Relaxed structures from a DFT study of these cases:
- an O vacancy with added 2 H near the interface of amorphous Al2O3 on amorphous InGa3Zn2O8
- an O vacancy near the interface of amorphous Al2O3 on amorphous InGa3Zn2O8

They can include metastable forms and reference structures, such as a clean host or a free molecule. Learned potentials proposed many of the starting structures, and made any amorphous part.

A periodic cell (Al52Ga30H2In10O157Zn20, charge +1, net moment 1 μB), relaxed in r2SCAN:
271
Lattice="11 0 0 0 11 0 0 0 25.3497" pbc="T T T"
Ga 8.356 3.925 0.231
O 7.865 9.406 0.203
O 0.277 9.921 0.278
In 2.506 3.916 0.452
Zn 7.572 0.364 0.725
Zn 3.599 0.675 0.688
O 5.573 7.203 0.651
Ga 9.578 9.113 0.92
Ga 5.531 5.251 0.97
Ga 3.448 7.364 0.995
O 8.95 5.488 1.128
O 5.783 3.218 1.208
O 3.675 5.486 1.155
O 1.521 7.745 1.186
In 10.989 6.209 1.251
O 8.975 2.84 1.606
O 2.984 2.287 1.669
Zn 10.917 2.871 1.705
O 3.285 10.08 1.704
O 0.349 0.99 1.784
Zn 1.423 9.724 1.911
O 8.972 10.581 2.118
O 6.252 0.379 2.172
O 0.798 4.466 2.299
O 9.851 7.817 2.309
Ga 6.019 2.122 2.627
Zn 8.283 6.417 2.732
O 5.995 5.535 2.799
O 3.937 7.812 2.785
O 7.24 8.015 3.056
Ga 10.255 0.394 3.185
Zn 8.701 3.681 3.283
Ga 5.62 7.302 3.387
Ga 3.843 9.849 3.43
In 7.267 10.03 3.446
Ga 2.804 2.014 3.452
O 0.354 9.841 3.603
O 0.904 6.718 3.841
O 7.263 2.494 3.938
O 4.62 2.563 3.861
Zn 4.748 4.603 3.905
Ga 10.677 8.083 3.954
O 2.864 0.336 4.108
Ga 1.238 4.809 4.063
O 9.971 1.903 4.286
O 8.717 5.273 4.284
Zn 2.749 7.138 4.286
O 5.409 9.729 4.377
O 1.732 2.951 4.572
O 3.072 5.231 4.67
O 8.654 10.714 4.884
O 2.94 8.895 5.029
Zn 1.602 10.339 5.111
Ga 8.268 1.552 5.216
O 5.2 7.2 5.211
Ga 5.436 2.465 5.569
O 5.858 4.276 5.625
O 10.019 8.019 5.644
O 0.474 4.709 5.804
Zn 10.663 2.92 5.874
Ga 4.61 8.836 5.966
O 6.6 1.138 6.068
In 7.788 5.007 6.163
O 8.685 2.909 6.525
In 2.412 3.89 6.515
Zn 4.778 5.848 6.463
Zn 10.703 6.327 6.568
O 3.995 2.433 6.741
In 9.067 9.591 6.652
O 0.561 10.322 6.685
O 4.503 10.433 6.981
O 7.04 9.16 7.176
O 0.93 2.488 7.439
Ga 6.283 10.825 7.362
O 9.131 5.787 7.501
O 1.242 7.05 7.52
Zn 1.552 0.638 7.664
O 6.304 5.92 7.728
Ga 0.824 8.77 7.749
O 3.581 5.096 7.775
O 4.19 8.011 7.772
O 8.785 0.284 8.008
Ga 4.39 1.918 8.457
In 7.987 2.244 8.515
O 10.083 8.968 8.515
Ga 3.828 9.761 8.649
O 6.088 1.181 8.687
Zn 2.816 6.699 8.714
In 6.143 7.817 8.746
O 3.098 0.719 8.882
O 2.016 9.464 8.914
Ga 5.42 4.817 9.029
Ga 0.358 2.712 9.209
Zn 8.764 5.07 9.209
O 7.095 3.997 9.434
O 9.637 3.208 9.556
O 5.435 9.688 9.619
O 0.201 0.865 9.726
O 4.448 3.283 9.684
Ga 9.59 10.842 9.666
O 1.562 3.924 9.934
Ga 9.471 7.937 9.91
O 4.802 6.299 10.011
O 7.711 7.517 10.034
Zn 1.836 10.983 10.312
Zn 6.311 0.175 10.522
O 8.21 0.911 10.532
O 9.863 6.225 10.51
O 1.986 6.892 10.623
Ga 3.066 3.339 10.891
O 9.81 9.461 11.021
In 0.636 5.396 11.201
O 2.932 9.781 11.308
O 2.46 1.708 11.537
H 7.209 4.129 11.577
In 9.224 2.373 11.66
Zn 7.974 6.394 11.665
Ga 4.481 6.281 11.817
Ga 2.173 8.25 11.867
O 5.366 0.961 12.05
O 10.783 3.64 12.097
O 7.965 4.345 12.155
O 3.652 4.578 12.156
Zn 3.705 0.12 12.429
O 6.162 6.7 12.472
O 10.392 0.989 12.859
Ga 1.169 1.438 12.853
O 3.531 7.468 12.936
Ga 9.861 9.105 12.851
O 0.633 8.329 13.018
O 8.604 7.717 13.052
O 0.708 5.629 13.363
Ga 6.251 1.628 13.471
Ga 6.81 8.079 13.527
O 2.091 0.013 13.564
O 8.092 1.998 13.601
O 6.736 9.884 13.663
Al 0.078 4.056 13.819
O 6.01 3.412 13.906
Zn 4.19 4.01 13.91
O 1.313 2.796 14.037
Al 7.758 3.962 13.968
Al 0.664 7.089 14.293
O 9.736 10.009 14.464
Ga 9.523 0.919 14.606
O 9.474 3.993 14.589
Al 3.764 7.513 14.74
H 5.693 0.944 14.86
O 7.437 5.511 14.909
O 4.191 5.721 15.012
O 5.794 7.631 15.104
O 3.462 9.27 15.137
Al 2.116 10.464 15.206
Al 6.718 10.595 15.219
O 2.086 6.902 15.295
O 10.332 7.264 15.408
O 3.153 3.543 15.591
Al 5.838 5.9 15.718
Al 1.464 2.518 15.816
Al 2.352 5.209 15.75
Al 8.723 6.527 15.815
O 8.107 0.392 15.92
O 10.57 1.924 15.92
O 0.73 4.333 15.9
Al 10.024 9.003 15.972
O 0.752 9.654 16.048
O 2.339 0.988 16.068
O 8.299 8.317 16.077
Al 9.85 3.604 16.388
O 5.825 9.816 16.491
O 5.674 4.42 16.818
Al 6.682 8.267 16.82
Al 4.171 9.323 16.776
O 8.073 2.916 16.915
O 9.066 5.193 16.967
Al 4.111 3.717 17.07
O 4.228 7.61 17.107
O 6.905 6.485 17.187
Al 7.371 4.478 17.409
Al 7.966 1.247 17.481
O 2.83 5.144 17.558
O 2.99 10.21 17.612
O 4.29 2.201 17.832
O 1.62 2.605 17.765
Al 1.246 9.617 17.783
Al 2.753 1.037 17.931
O 10.329 9.127 18.117
O 10.387 3.477 18.216
Al 3.011 6.945 18.172
O 1.551 7.928 18.196
O 6.543 0.644 18.336
O 9.416 0.832 18.444
Al 1.23 4.29 18.403
O 1.001 0.238 18.549
Al 10.975 1.798 18.518
O 0.27 5.744 18.538
O 6.992 8.603 18.53
Al 9.575 5.086 18.959
Al 7.397 6.893 18.996
Al 10.896 7.447 18.953
O 7.639 4.822 19.119
O 9.145 6.897 19.085
Al 5.208 1.584 19.27
Al 9.552 10.275 19.338
Al 6.457 10.091 19.484
O 4.789 9.353 19.618
O 3.469 0.897 19.676
O 3.566 6.747 19.793
O 1.984 4.25 20.082
O 6.068 6.46 20.09
O 0.566 1.922 20.219
O 6.085 2.927 20.151
O 8.078 10.195 20.249
Al 1.096 0.173 20.461
Al 6.257 4.715 20.557
Al 5.015 7.846 20.639
O 2.167 9.729 20.553
O 5.791 0.481 20.653
O 9.919 4.733 20.673
O 0.32 7.487 20.668
Al 3.847 10.431 20.696
O 10.552 10.348 20.755
Al 3.038 5.49 20.881
Al 1.386 3.024 21.269
O 4.471 4.587 21.386
Al 6.689 1.818 21.515
O 6.38 8.68 21.5
Al 0.153 5.842 21.575
Al 1.819 8.172 21.551
O 3.693 8.259 21.861
Al 7.731 9.641 21.906
O 8.365 2.382 21.964
O 7.299 4.91 22.039
O 1.909 6.267 21.972
Al 8.982 4.24 22.148
O 1.118 0.44 22.247
O 2.781 2.464 22.255
O 0.503 3.994 22.41
O 3.996 10.94 22.485
Al 10.728 10.219 22.59
Al 4.225 3.4 22.681
O 9.206 9.086 22.714
O 7.204 0.164 22.845
O 9.862 6.052 22.773
O 5.718 2.475 22.855
O 0.916 8.866 23.032
Al 2.577 0.842 23.058
O 5.095 6.434 23.302
Al 6.658 5.795 23.448
Al 8.568 1.444 23.485
Al 4.291 7.939 23.477
Al 5.468 10.848 23.523
Al 9.328 7.5 23.556
O 10.05 0.516 23.867
O 9.327 3.752 23.94
O 7.652 7.15 24.028
Al 0.092 3.975 24.095
O 5.482 9.17 24.095
O 4.101 3.515 24.432
O 2.962 8.035 24.621
O 2.152 0.562 24.703
Al 5.755 2.623 24.785
O 6.686 4.614 24.824
Al 1.136 8.417 24.787
O 5.163 0.893 24.901
O 7.581 1.953 24.876
O 0.968 5.19 24.995
O 10.351 7.728 24.983
O 0.566 2.608 25.101
Al 6.653 8.233 25.061
Al 0.452 0.77 25.258

A periodic cell (Al52Ga30H2In10O157Zn20, charge +1, net moment 1 μB), relaxed in r2SCAN:
271
Lattice="11 0 0 0 11 0 0 0 25.3497" pbc="T T T"
Ga 8.359 3.928 0.234
O 7.87 9.407 0.204
O 0.28 9.921 0.28
In 2.504 3.914 0.458
Zn 7.582 0.369 0.729
Zn 3.604 0.674 0.688
O 5.574 7.197 0.654
Ga 9.581 9.112 0.925
Ga 5.53 5.247 0.973
Ga 3.443 7.359 1.002
O 8.951 5.489 1.133
O 5.782 3.215 1.211
O 3.674 5.482 1.161
O 1.518 7.744 1.192
In 10.988 6.207 1.251
O 8.969 2.839 1.611
O 2.984 2.284 1.67
Zn 10.91 2.873 1.707
O 3.282 10.085 1.709
O 0.347 0.992 1.786
Zn 1.422 9.724 1.918
O 8.973 10.58 2.122
O 6.252 0.375 2.165
O 0.8 4.465 2.297
O 9.851 7.816 2.311
Ga 6.012 2.114 2.628
Zn 8.284 6.413 2.739
O 5.992 5.529 2.803
O 3.935 7.814 2.786
O 7.236 8.014 3.049
Ga 10.256 0.393 3.189
Zn 8.69 3.667 3.294
Ga 5.618 7.297 3.381
Ga 3.837 9.851 3.437
In 7.263 10.027 3.444
Ga 2.797 2.007 3.453
O 0.351 9.839 3.61
O 0.904 6.718 3.845
O 7.252 2.476 3.947
O 4.614 2.551 3.864
Zn 4.742 4.592 3.903
Ga 10.675 8.08 3.957
O 2.846 0.332 4.114
Ga 1.238 4.809 4.064
O 9.962 1.898 4.292
O 8.705 5.263 4.288
Zn 2.749 7.14 4.289
O 5.405 9.745 4.38
O 1.728 2.952 4.568
O 3.071 5.231 4.67
O 8.641 10.705 4.893
O 2.943 8.896 5.032
Zn 1.596 10.329 5.13
Ga 8.26 1.541 5.23
O 5.202 7.207 5.204
Ga 5.429 2.454 5.574
O 5.845 4.268 5.626
O 10.004 8.004 5.642
O 0.469 4.707 5.802
Zn 10.643 2.926 5.879
Ga 4.618 8.845 5.968
O 6.6 1.144 6.106
In 7.768 5.007 6.165
Zn 4.758 5.854 6.443
O 8.678 2.906 6.53
In 2.4 3.871 6.514
Zn 10.691 6.318 6.57
O 3.985 2.42 6.741
In 9.049 9.569 6.653
O 0.542 10.297 6.698
O 4.504 10.437 6.99
O 7.019 9.143 7.178
O 0.905 2.484 7.442
Ga 6.286 10.817 7.394
O 9.114 5.787 7.501
O 1.223 7.037 7.539
Zn 1.502 0.629 7.686
O 6.281 5.931 7.716
O 3.573 5.087 7.76
O 4.173 8.011 7.763
Ga 0.804 8.755 7.777
O 8.743 0.259 8.009
Ga 4.37 1.894 8.456
In 7.956 2.225 8.513
O 10.054 8.955 8.533
Ga 3.811 9.758 8.647
O 6.064 1.165 8.721
Zn 2.806 6.692 8.717
In 6.117 7.813 8.749
O 3.069 0.705 8.88
O 2.004 9.441 8.937
Ga 5.375 4.807 8.987
Ga 0.32 2.706 9.21
Zn 8.732 5.04 9.191
O 7.053 3.986 9.382
O 9.597 3.187 9.564
O 5.41 9.683 9.635
O 0.177 0.844 9.705
O 4.413 3.273 9.67
Ga 9.562 10.819 9.668
O 1.52 3.93 9.924
Ga 9.424 7.92 9.921
O 4.723 6.281 9.976
O 7.665 7.504 10.06
Zn 1.817 10.977 10.324
O 8.195 0.885 10.537
O 9.815 6.197 10.505
Zn 6.273 0.179 10.579
O 1.922 6.894 10.639
Ga 3.028 3.334 10.866
O 9.776 9.437 11.039
In 0.593 5.391 11.211
O 2.886 9.78 11.345
O 2.432 1.709 11.519
H 7.131 4.053 11.646
Zn 7.97 6.305 11.649
In 9.177 2.339 11.683
Ga 4.418 6.239 11.78
Ga 2.104 8.253 11.88
O 5.387 0.942 12.134
O 10.758 3.618 12.086
O 7.931 4.266 12.161
O 3.594 4.553 12.157
Zn 3.712 0.122 12.436
O 6.12 6.599 12.427
Ga 1.158 1.468 12.848
O 10.388 0.995 12.889
O 3.502 7.455 12.888
Ga 9.793 9.062 12.865
O 8.581 7.631 13.045
O 0.584 8.335 13.077
O 0.594 5.654 13.398
Ga 6.754 8.002 13.43
O 2.078 0.045 13.554
Ga 6.2 1.484 13.7
O 8.065 1.951 13.653
O 6.835 9.794 13.658
Al 0.037 4.046 13.798
Zn 4.169 3.922 13.885
O 1.304 2.827 14.042
O 5.993 3.373 13.954
Al 7.741 3.88 13.984
Al 0.572 7.098 14.364
O 9.64 9.992 14.48
Ga 9.522 0.959 14.623
O 9.466 3.925 14.598
Al 3.73 7.498 14.66
O 7.447 5.489 14.862
H 5.636 0.825 14.981
O 4.128 5.697 14.979
O 5.712 7.565 15.032
O 3.413 9.247 15.106
Al 2.093 10.485 15.177
O 2.054 6.91 15.296
Al 7.258 10.04 15.319
O 10.222 7.324 15.499
O 3.148 3.53 15.603
Al 5.825 5.818 15.577
Al 2.36 5.212 15.741
Al 1.47 2.527 15.823
Al 8.594 6.573 15.886
O 8.211 0.351 15.982
O 10.599 1.925 15.954
O 0.744 4.343 15.957
O 8.108 8.492 16.032
Al 10.008 9.064 16.043
O 0.74 9.686 16.036
O 2.34 0.991 16.066
Al 9.862 3.606 16.394
O 5.872 9.802 16.423
Al 4.2 9.429 16.675
O 5.675 4.451 16.798
O 8.063 2.903 16.923
Al 6.395 8.165 16.922
O 9.065 5.181 16.95
Al 4.121 3.728 17.066
O 6.991 6.478 17.111
O 4.399 7.731 17.2
Al 7.374 4.469 17.4
Al 7.954 1.236 17.492
O 2.878 5.191 17.543
O 3.026 10.233 17.6
O 4.307 2.223 17.846
O 1.639 2.611 17.775
Al 1.286 9.641 17.761
Al 2.771 1.059 17.931
O 10.316 9.139 18.074
O 10.394 3.484 18.22
Al 3.091 7.001 18.163
O 1.595 7.949 18.159
O 6.535 0.623 18.344
Al 1.245 4.309 18.368
O 1.011 0.237 18.545
O 9.412 0.846 18.475
Al 10.979 1.803 18.514
O 0.284 5.757 18.51
O 6.947 8.556 18.558
Al 9.593 5.093 18.934
Al 10.928 7.452 18.923
Al 7.426 6.877 19.022
O 9.171 6.912 19.048
O 7.64 4.854 19.104
Al 5.219 1.587 19.279
Al 9.553 10.28 19.34
Al 6.455 10.091 19.48
O 3.484 0.903 19.678
O 4.802 9.363 19.671
O 3.579 6.764 19.797
O 6.104 2.938 20.146
O 1.981 4.261 20.063
O 6.071 6.457 20.094
O 0.572 1.92 20.216
O 8.077 10.155 20.242
Al 1.098 0.174 20.461
Al 6.253 4.719 20.569
O 0.339 7.5 20.639
O 2.175 9.733 20.552
O 5.813 0.495 20.666
O 9.917 4.755 20.655
Al 5.032 7.85 20.67
Al 3.847 10.444 20.71
O 10.557 10.341 20.751
Al 3.037 5.496 20.866
Al 1.384 3.037 21.256
O 4.468 4.589 21.378
Al 6.697 1.836 21.519
Al 0.151 5.859 21.555
Al 1.83 8.176 21.551
O 6.393 8.648 21.556
O 3.693 8.255 21.879
Al 7.735 9.633 21.914
O 8.376 2.384 21.972
O 7.307 4.913 22.04
O 1.905 6.266 21.96
Al 8.998 4.252 22.148
O 1.122 0.435 22.247
O 2.775 2.476 22.252
O 0.481 3.991 22.398
O 3.998 10.95 22.49
Al 10.735 10.216 22.593
Al 4.222 3.408 22.684
O 9.215 9.088 22.717
O 9.864 6.07 22.753
O 7.213 0.157 22.854
O 5.722 2.491 22.854
O 0.921 8.86 23.031
Al 2.576 0.853 23.06
O 5.098 6.426 23.305
Al 8.567 1.428 23.484
Al 6.664 5.794 23.454
Al 4.295 7.932 23.492
Al 5.471 10.843 23.529
Al 9.33 7.503 23.56
O 10.055 0.513 23.867
O 9.33 3.783 23.945
O 7.658 7.147 24.04
Al 0.096 3.977 24.092
O 5.477 9.17 24.115
O 4.098 3.516 24.434
O 2.961 8.027 24.629
O 2.153 0.568 24.704
Al 5.759 2.629 24.785
O 6.685 4.609 24.827
Al 1.137 8.414 24.791
O 5.165 0.899 24.897
O 7.588 1.955 24.874
O 0.973 5.191 24.991
O 10.355 7.726 24.985
O 0.561 2.609 25.101
Al 6.657 8.232 25.071
Al 0.453 0.77 25.261

A periodic cell (Al52Ga30H2In10O157Zn20), relaxed in r2SCAN:
271
Lattice="11 0 0 0 11 0 0 0 25.3497" pbc="T T T"
Ga 8.351 3.935 0.224
O 7.862 9.412 0.189
O 0.277 9.922 0.265
In 2.493 3.917 0.455
O 5.557 7.197 0.622
Zn 7.578 0.376 0.727
Zn 3.597 0.676 0.693
Ga 9.573 9.117 0.915
Ga 5.52 5.249 0.971
Ga 3.442 7.366 0.992
O 3.665 5.488 1.144
O 8.944 5.499 1.108
O 5.77 3.223 1.2
O 1.516 7.748 1.179
In 10.987 6.21 1.259
O 8.972 2.846 1.59
O 2.98 2.287 1.666
Zn 10.91 2.864 1.707
O 3.283 10.07 1.69
O 0.342 0.984 1.777
Zn 1.417 9.734 1.908
O 8.969 10.587 2.1
O 6.245 0.385 2.162
O 0.804 4.458 2.284
O 9.843 7.823 2.301
Ga 6.011 2.128 2.625
Zn 8.274 6.419 2.722
O 5.987 5.541 2.793
O 3.934 7.808 2.779
O 7.226 8.024 3.013
Ga 10.244 0.392 3.191
Zn 8.717 3.674 3.285
Ga 5.618 7.307 3.394
Ga 3.839 9.841 3.421
In 7.262 10.035 3.44
Ga 2.801 2.017 3.453
O 0.351 9.84 3.597
O 0.897 6.715 3.806
O 7.264 2.502 3.918
O 4.615 2.564 3.86
Zn 4.748 4.609 3.915
Ga 10.671 8.08 3.948
O 2.859 0.331 4.09
Ga 1.234 4.805 4.055
O 9.964 1.927 4.261
O 8.714 5.282 4.266
Zn 2.738 7.138 4.282
O 5.406 9.717 4.364
O 1.725 2.954 4.566
O 3.062 5.236 4.658
O 8.67 10.726 4.856
O 2.944 8.892 5.02
Zn 1.603 10.335 5.107
Ga 8.259 1.561 5.206
O 5.209 7.194 5.213
Ga 5.414 2.466 5.58
O 5.849 4.274 5.623
O 10.014 8.019 5.636
O 0.462 4.72 5.789
Zn 10.652 2.925 5.873
O 6.585 1.129 6.037
Ga 4.616 8.834 5.967
In 7.79 5.012 6.154
O 8.674 2.919 6.509
In 2.397 3.909 6.523
Zn 4.786 5.848 6.477
Zn 10.699 6.334 6.574
In 9.059 9.595 6.641
O 3.969 2.428 6.743
O 0.578 10.329 6.69
O 4.497 10.438 6.974
O 7.025 9.158 7.155
O 0.919 2.498 7.428
Ga 6.284 10.833 7.354
O 9.126 5.796 7.505
O 1.236 7.058 7.525
Zn 1.581 0.667 7.626
O 6.313 5.913 7.74
O 3.576 5.106 7.778
O 4.196 8.011 7.76
Ga 0.824 8.781 7.76
O 8.762 0.289 7.989
Ga 4.378 1.924 8.462
In 7.973 2.258 8.508
O 10.077 8.988 8.521
Ga 3.828 9.763 8.643
O 6.077 1.185 8.679
Zn 2.82 6.712 8.71
In 6.149 7.82 8.744
O 3.088 0.717 8.889
O 2.027 9.435 8.939
Ga 5.434 4.821 9.053
Ga 0.353 2.711 9.205
Zn 8.77 5.068 9.21
O 9.628 3.205 9.543
O 7.099 4.01 9.496
O 5.423 9.682 9.623
Ga 9.583 10.834 9.646
O 0.186 0.871 9.742
O 4.449 3.287 9.691
O 1.568 3.931 9.914
Ga 9.473 7.946 9.917
O 4.804 6.312 10.014
O 7.708 7.549 10.054
Zn 1.81 10.97 10.303
Zn 6.304 0.167 10.518
O 8.198 0.885 10.529
O 9.858 6.232 10.52
O 2.01 6.902 10.637
Ga 3.063 3.356 10.89
O 9.83 9.461 11.035
In 0.646 5.411 11.168
O 2.912 9.805 11.335
O 2.46 1.737 11.566
In 9.207 2.351 11.637
H 7.252 4.135 11.557
Zn 7.97 6.399 11.665
Ga 4.474 6.295 11.816
Ga 2.173 8.264 11.879
O 10.789 3.619 12.033
O 5.366 0.968 12.053
O 7.98 4.352 12.175
O 3.644 4.595 12.163
Zn 3.689 0.158 12.427
O 6.157 6.703 12.483
O 10.388 1.02 12.889
Ga 1.165 1.471 12.871
O 3.532 7.479 12.95
Ga 9.861 9.1 12.857
O 0.637 8.326 13.04
O 8.603 7.712 13.074
O 0.681 5.614 13.374
Ga 6.249 1.639 13.469
Ga 6.808 8.085 13.528
O 2.081 0.046 13.586
O 8.089 2.01 13.625
Al 0.026 4.04 13.723
O 6.735 9.888 13.674
O 6.008 3.419 13.923
Zn 4.189 4.017 13.907
Al 7.761 3.957 13.974
O 1.264 2.838 14.081
Al 0.66 7.077 14.299
O 9.737 10.01 14.472
Ga 9.521 0.922 14.621
O 9.495 4.003 14.604
Al 3.761 7.513 14.748
H 5.695 0.954 14.868
O 7.443 5.504 14.919
O 4.193 5.721 15.023
O 5.797 7.63 15.112
O 3.448 9.271 15.146
Al 2.104 10.47 15.214
Al 6.71 10.608 15.223
O 2.083 6.889 15.3
O 10.336 7.261 15.422
O 3.153 3.538 15.6
Al 5.843 5.895 15.718
Al 2.365 5.205 15.771
Al 8.726 6.526 15.818
O 8.107 0.387 15.932
Al 1.451 2.521 15.851
O 10.566 1.924 15.95
Al 10.021 9.001 15.974
O 2.332 0.99 16.084
O 0.769 4.329 16.107
O 8.3 8.311 16.088
O 0.746 9.656 16.063
Al 9.859 3.606 16.409
O 5.819 9.82 16.491
O 5.68 4.412 16.817
Al 6.674 8.265 16.815
Al 4.165 9.331 16.779
O 8.073 2.915 16.918
O 9.063 5.193 16.976
Al 4.119 3.715 17.077
O 4.228 7.62 17.112
O 6.896 6.483 17.193
Al 7.372 4.476 17.41
Al 7.965 1.247 17.489
O 2.867 5.153 17.57
O 2.985 10.209 17.625
O 4.285 2.199 17.842
O 1.614 2.574 17.803
Al 1.242 9.612 17.797
Al 2.745 1.034 17.948
O 10.324 9.121 18.131
O 10.367 3.469 18.242
Al 3.017 6.95 18.178
O 1.549 7.922 18.202
O 6.538 0.642 18.337
Al 1.198 4.302 18.31
O 9.41 0.828 18.457
Al 10.971 1.796 18.539
O 0.249 5.752 18.546
O 6.981 8.604 18.526
O 0.988 0.225 18.569
Al 9.566 5.086 18.972
Al 7.386 6.895 18.995
Al 10.884 7.447 18.961
O 7.63 4.817 19.122
O 9.13 6.898 19.102
Al 5.203 1.577 19.276
Al 9.547 10.27 19.346
Al 6.451 10.089 19.485
O 4.787 9.35 19.626
O 3.47 0.886 19.686
O 3.564 6.759 19.802
O 1.958 4.259 20.044
O 6.081 2.924 20.15
O 6.06 6.458 20.089
O 0.547 1.909 20.242
O 8.07 10.184 20.251
Al 1.082 0.165 20.475
O 2.151 9.719 20.548
Al 6.247 4.712 20.553
Al 5.01 7.841 20.65
O 5.797 0.479 20.655
O 9.906 4.731 20.683
O 0.307 7.485 20.675
Al 3.831 10.413 20.705
O 10.537 10.342 20.769
Al 3.02 5.48 20.856
Al 1.381 3.043 21.243
O 4.455 4.579 21.366
Al 6.683 1.817 21.515
O 6.377 8.673 21.508
Al 0.148 5.837 21.578
Al 1.811 8.166 21.552
O 3.686 8.283 21.863
Al 7.724 9.64 21.91
O 8.357 2.383 21.96
O 7.286 4.91 22.036
O 1.91 6.267 21.962
Al 8.966 4.241 22.148
O 2.769 2.465 22.237
O 1.117 0.417 22.259
O 0.514 4.006 22.405
O 3.99 10.946 22.484
Al 10.72 10.211 22.601
Al 4.211 3.4 22.671
O 9.197 9.083 22.72
O 7.199 0.165 22.844
O 5.707 2.479 22.848
O 9.856 6.05 22.777
O 0.906 8.852 23.031
Al 2.571 0.85 23.057
O 5.086 6.439 23.262
Al 6.644 5.799 23.443
Al 8.564 1.45 23.485
Al 4.286 7.943 23.476
Al 5.461 10.852 23.523
Al 9.32 7.497 23.56
O 10.042 0.517 23.865
O 9.324 3.745 23.929
O 7.641 7.151 24.024
Al 0.09 3.979 24.088
O 5.476 9.174 24.094
O 4.086 3.518 24.421
O 2.956 8.032 24.614
O 2.152 0.573 24.703
Al 5.744 2.63 24.779
O 6.675 4.614 24.814
Al 1.13 8.412 24.787
O 5.151 0.9 24.894
O 7.57 1.958 24.868
O 0.959 5.196 24.99
O 10.344 7.729 24.982
O 0.56 2.611 25.093
Al 6.649 8.238 25.06
Al 0.45 0.772 25.256
